Relaxed structures from a DFT study of C on Si's site next to interstitial K in SiO2 (P3221)

They can include metastable forms, forms that only their symmetry keeps from distorting, and reference structures, such as a clean host or a free molecule. Many lattices were held, and may come from another functional. Learned potentials proposed many of the starting structures, and made any amorphous part.

A supercell with the defect (1 C, 1 K, 48 O and 23 Si atoms, charge +1), relaxed in r2SCAN:
73
Lattice="0 -8.5203 -5.416 0 8.5203 -5.416 9.8384 0 -5.416" pbc="T T T"
O 8.015 0.812 -13.826
O 9.212 3.188 -13.646
O 6.687 -1.398 -13.151
Si 9.489 -4.407 -12.617
Si 7.354 -0.032 -12.629
O 8.826 -3.107 -11.954
O 8.982 5.265 -12.041
O 6.203 0.825 -11.903
O 6.067 3.447 -11.745
O 8.515 -0.476 -11.592
O 3.025 -0.693 -11.263
Si 8.872 -1.884 -10.893
Si 5.925 2.064 -10.92
Si 3.711 -2.083 -10.788
Si 8.757 6.293 -10.818
O 4.425 1.959 -10.328
O 7.501 -5.791 -10.158
O 5.192 -1.781 -10.212
O 9.816 -7.149 -10.123
O 9.671 1.944 -9.989
O 1.907 2.545 -10.009
O 7.692 5.683 -9.763
O 7.803 -2.204 -9.743
O 6.998 2.06 -9.742
O 2.79 -2.721 -9.607
Si 8.622 -6.455 -9.209
Si 3.264 2.062 -9.219
Si 6.33 -2.126 -9.116
Si 8.41 1.947 -8.999
Si 6.368 6.209 -9.011
Si 1.354 -2.469 -8.905
O 5.504 4.922 -8.575
O 6.017 -3.579 -8.487
O 3.01 0.647 -8.513
O 0.852 -3.853 -8.177
O 8.41 0.6 -8.117
O 3.601 3.209 -8.131
O 8.455 3.235 -8.02
O 3.925 -5.057 -7.878
O 6.329 -1.031 -7.931
O 1.549 -1.38 -7.706
Si 0.185 4.28 -7.37
Si 4.603 4.264 -7.405
Si 5.153 -4.161 -7.282
Si 2.367 -0.063 -7.215
Si 7.331 -0.063 -7.106
O 3.77 5.421 -6.634
O 1.36 -7.174 -6.489
O 4.494 -2.959 -6.399
O 1.415 0.946 -6.404
O 6.387 1.051 -6.431
O 1.085 3.549 -6.25
O 5.547 3.536 -6.324
O 3.59 -0.488 -6.243
K 2.319 -3.977 -6.007
O 8.181 -0.849 -5.988
O 0.263 -5.274 -5.941
Si 6.116 2.302 -5.459
C 0.879 -6.446 -5.437
Si 4.171 -1.71 -5.392
Si 1.197 2.189 -5.392
O 0.524 -1.766 -4.86
O 5.516 -1.363 -4.609
O 0.299 6.554 -4.594
O 2.437 2.37 -4.38
O 3.021 -2.166 -4.315
O 5.045 1.911 -4.316
Si 1.544 -1.998 -3.628
Si 3.725 2.163 -3.441
O 1.163 -3.394 -2.926
O 1.484 -0.783 -2.582
O 3.502 0.873 -2.495
Si 2.358 0.167 -1.61

A supercell with the defect (1 C, 1 K, 96 O and 47 Si atoms, charge +1), relaxed in PBEsol:
145
Lattice="-12.2981 4.2602 0 -2.4596 -12.7805 0 7.3788 4.2602 10.8321" pbc="T T T"
Si -6.096 -10.421 0.086
Si -13.418 -6.277 0.085
Si -8.604 -6.314 0.082
Si -8.465 2.326 0.072
O -9.608 -1.577 0.49
O -11.993 2.336 0.453
O -4.589 -10.199 0.633
O -7.107 -6.017 0.627
O -2.07 -5.944 0.556
O -4.632 -1.819 0.602
O -7.045 2.609 0.795
O -11.99 -6.144 0.853
O -7.167 -2.557 0.926
O -4.552 -6.543 1.133
O -2.154 -2.556 1.127
O -11.97 -2.505 1.119
O -2.163 -11.036 1.216
O -9.514 1.764 1.183
O -9.515 -6.937 1.287
O -4.581 1.912 1.336
Si -8.585 -2.168 1.617
Si -11.043 1.918 1.694
Si -3.641 -10.778 1.815
Si -1.145 -6.537 1.753
Si -6.026 -6.42 1.761
Si -3.619 -2.299 1.773
Si -10.955 -6.656 1.99
Si -6.037 2.195 1.989
O -1.737 -7.936 2.327
O -9.199 -3.527 2.26
O -6.377 -7.877 2.387
O -4.118 -3.686 2.438
O -11.523 0.528 2.369
O -1.704 0.581 2.384
O -6.579 0.873 2.736
O 1.182 -1.15 2.809
O -8.379 -1.066 2.797
O -8.967 4.749 2.785
O -3.586 -1.164 2.934
O -3.609 -9.687 3.017
O -1.097 -5.485 2.988
O -6.066 -5.344 2.974
O -10.759 -5.505 3.131
O -5.951 3.402 3.107
Si -2.604 -8.54 3.565
Si -7.263 -8.34 3.642
Si -0.166 -4.297 3.572
Si -9.932 -4.164 3.552
Si -5.075 -4.237 3.624
Si -2.636 -0.017 3.567
Si 2.17 -0.256 3.698
Si -7.587 0.032 3.677
O -1.129 -3.126 4.146
O -10.938 -3.101 4.244
O -6.01 -3.065 4.237
O -3.56 1.164 4.177
O -3.492 -7.39 4.279
O -8.033 -7.068 4.338
O -8.769 0.999 4.312
O 1.366 0.921 4.454
O -1.59 -9.219 4.634
O -8.783 -4.551 4.65
O -4.16 -4.879 4.798
O 0.775 -4.846 4.779
O -1.711 -0.623 4.758
O -3.921 3.725 4.785
O -6.714 -0.615 4.875
O -9.416 3.087 4.897
K -7.51 4.476 5.114
Si -1.183 -2.038 5.349
Si -3.579 -6.251 5.432
Si 1.319 -6.233 5.417
Si -8.26 -5.855 5.43
C -8.826 1.87 5.36
Si -3.665 2.234 5.386
Si 1.313 2.229 5.427
Si -6.101 -2 5.456
O -7.511 2.163 5.839
O -2.11 -5.937 6.039
O 0.303 -1.809 5.958
O -9.503 -1.724 6.045
O 2.812 2.542 5.982
O -4.623 -1.739 6.066
O -6.873 -5.61 6.197
O -2.304 2.308 6.24
O -4.94 1.789 6.278
O 2.731 -2.883 6.391
O -2.157 -2.569 6.532
O -6.952 6.457 6.516
O -4.556 -6.788 6.623
O 0.342 -6.745 6.608
O -7.067 -2.542 6.645
O 0.297 1.873 6.632
Si -6.359 1.923 7.024
Si 1.341 -2.316 7.088
Si -1.137 -6.487 7.217
Si -3.604 -2.289 7.206
Si 3.845 2.225 7.19
Si -5.995 -6.453 7.289
Si -8.541 -2.242 7.25
Si -1.16 1.98 7.335
O 3.491 0.725 7.714
O -4.287 4.943 7.69
O -1.703 -7.895 7.783
O 3.176 -7.871 7.888
O -4.134 -3.676 7.861
O 0.779 -3.593 7.897
O -6.613 0.584 7.875
O -1.481 0.557 8.05
O -6.276 3.24 7.997
O 1.638 -1.094 8.101
O -1.08 -5.402 8.424
O -3.496 -1.165 8.367
O -1.148 3.179 8.435
O 3.72 3.249 8.421
O 3.827 -5.427 8.464
O -5.87 -5.517 8.602
Si 2.488 0.068 8.832
Si -5.273 4.265 8.801
Si -0.134 4.309 9.012
Si 2.251 -8.432 9.096
Si -4.993 -4.252 9.113
Si -0.174 -4.216 9.053
Si -7.506 -0.03 9.09
Si -2.589 -0.037 9.084
O 1.479 1.172 9.464
O -6.195 5.412 9.494
O -3.578 1.144 9.575
O -5.964 -3.106 9.716
O -1.167 -3.088 9.663
O 3.846 -3.124 9.691
O -0.982 5.503 9.703
O 1.301 -7.314 9.773
O 3.386 -0.54 10.033
O -4.379 3.569 9.965
O 0.86 3.674 10.125
O -6.513 -0.611 10.244
O 5.663 3.659 10.212
O -4.021 -4.761 10.312
O 0.755 -4.78 10.26
O -1.841 -0.656 10.383
Si 1.324 2.231 10.695
Si 6.165 2.207 10.735
Si -3.691 2.298 10.708
Si 3.837 -1.909 10.764

A supercell with the defect (1 C, 1 K, 96 O and 47 Si atoms, charge +1), relaxed in RPBE:
145
Lattice="-12.2981 4.2602 0 -2.4596 -12.7805 0 7.3788 4.2602 10.8321" pbc="T T T"
Si -6.081 -10.42 0.083
Si -13.425 -6.275 0.078
Si -8.587 -6.295 0.069
Si -8.472 2.326 0.068
O -11.962 2.343 0.439
O -2.049 -5.953 0.53
O -9.581 -1.588 0.486
O -4.568 -10.2 0.632
O -7.076 -5.999 0.599
O -4.608 -1.785 0.595
O -11.973 -6.124 0.812
O -7.025 2.61 0.751
O -7.133 -2.561 0.981
O -4.524 -6.569 1.145
O -11.95 -2.513 1.135
O -2.129 -2.541 1.142
O -2.139 -11.054 1.237
O -9.492 1.76 1.213
O -9.494 -6.917 1.287
O -4.566 1.879 1.328
Si -8.578 -2.186 1.635
Si -6.012 -6.424 1.75
Si -11.036 1.913 1.7
Si -3.629 -10.792 1.824
Si -1.14 -6.542 1.75
Si -3.607 -2.289 1.775
Si -10.956 -6.653 1.967
Si -6.035 2.178 1.962
O -1.728 -7.951 2.325
O -9.198 -3.561 2.255
O -6.376 -7.889 2.365
O -4.106 -3.694 2.417
O -11.525 0.516 2.367
O -1.699 0.562 2.389
O -6.599 0.846 2.689
O -8.976 4.734 2.739
O 1.154 -1.15 2.817
O -8.413 -1.09 2.835
O -3.607 -9.701 3.036
O -1.125 -5.479 2.985
O -6.062 -5.347 2.969
O -3.6 -1.169 2.96
O -10.793 -5.513 3.134
O -5.955 3.386 3.089
Si -2.609 -8.534 3.571
Si -7.272 -8.338 3.624
Si -0.184 -4.293 3.575
Si -9.955 -4.17 3.552
Si -5.069 -4.23 3.614
Si -2.644 -0.014 3.583
Si 2.158 -0.245 3.683
Si -7.594 0.029 3.673
O -1.147 -3.111 4.145
O -10.972 -3.095 4.222
O -6.014 -3.051 4.213
O -3.578 1.178 4.172
O -3.514 -7.372 4.255
O -8.042 -7.049 4.304
O -8.781 1.004 4.31
O 1.36 0.954 4.424
O -1.598 -9.181 4.672
O -8.813 -4.543 4.672
O -4.151 -4.854 4.805
O 0.752 -4.838 4.795
O -1.719 -0.603 4.792
O -3.94 3.745 4.793
O -6.692 -0.589 4.87
O -9.432 3.103 4.904
K -7.515 4.486 5.095
Si -3.576 -6.242 5.428
Si 1.308 -6.236 5.415
Si -8.265 -5.855 5.43
Si -6.087 -1.988 5.444
Si -1.186 -2.03 5.365
C -8.822 1.877 5.367
Si 1.32 2.245 5.431
Si -3.654 2.251 5.387
O -7.481 2.167 5.829
O -2.097 -5.941 6.033
O 0.308 -1.8 5.968
O -9.498 -1.726 6.023
O -4.601 -1.73 6.049
O 2.829 2.56 5.978
O -6.864 -5.615 6.182
O -2.259 2.35 6.195
O -4.895 1.786 6.326
O 2.751 -2.869 6.422
O -6.937 6.44 6.542
O -4.544 -6.794 6.629
O 0.352 -6.766 6.624
O -2.144 -2.579 6.562
O -7.05 -2.532 6.642
O 0.324 1.851 6.649
Si -6.34 1.915 7.038
Si 1.337 -2.319 7.108
Si -1.137 -6.503 7.226
Si -3.608 -2.299 7.212
Si -8.538 -2.246 7.236
Si 3.845 2.217 7.202
Si -5.995 -6.467 7.285
Si -1.154 1.972 7.321
O 3.461 0.712 7.714
O -4.279 4.916 7.679
O -1.708 -7.918 7.788
O -4.15 -3.699 7.847
O 3.192 -7.891 7.867
O 0.783 -3.624 7.887
O -6.602 0.558 7.867
O -1.516 0.533 7.997
O -6.281 3.224 8.033
O 1.597 -1.107 8.153
O -1.092 -5.419 8.443
O -3.533 -1.185 8.395
O 3.72 3.238 8.441
O 3.801 -5.431 8.461
O -1.158 3.152 8.45
O -5.899 -5.528 8.606
Si -5.265 4.263 8.814
Si 2.462 0.072 8.855
Si -0.154 4.302 9.023
Si 2.265 -8.43 9.09
Si -5.018 -4.257 9.11
Si -0.177 -4.224 9.058
Si -7.523 -0.031 9.082
Si -2.607 -0.038 9.071
O 1.452 1.187 9.48
O -6.193 5.424 9.492
O -1.172 -3.079 9.649
O -3.595 1.154 9.561
O 1.308 -7.298 9.748
O -5.997 -3.101 9.697
O 3.824 -3.105 9.656
O -1.028 5.502 9.688
O -4.357 3.595 9.991
O 3.374 -0.517 10.063
O 0.836 3.698 10.167
O 5.688 3.686 10.22
O -4.044 -4.753 10.321
O 0.761 -4.766 10.277
O -6.539 -0.6 10.258
O -1.822 -0.629 10.369
Si 6.184 2.222 10.737
Si -3.678 2.3 10.714
Si 1.327 2.25 10.72
Si 3.841 -1.906 10.758
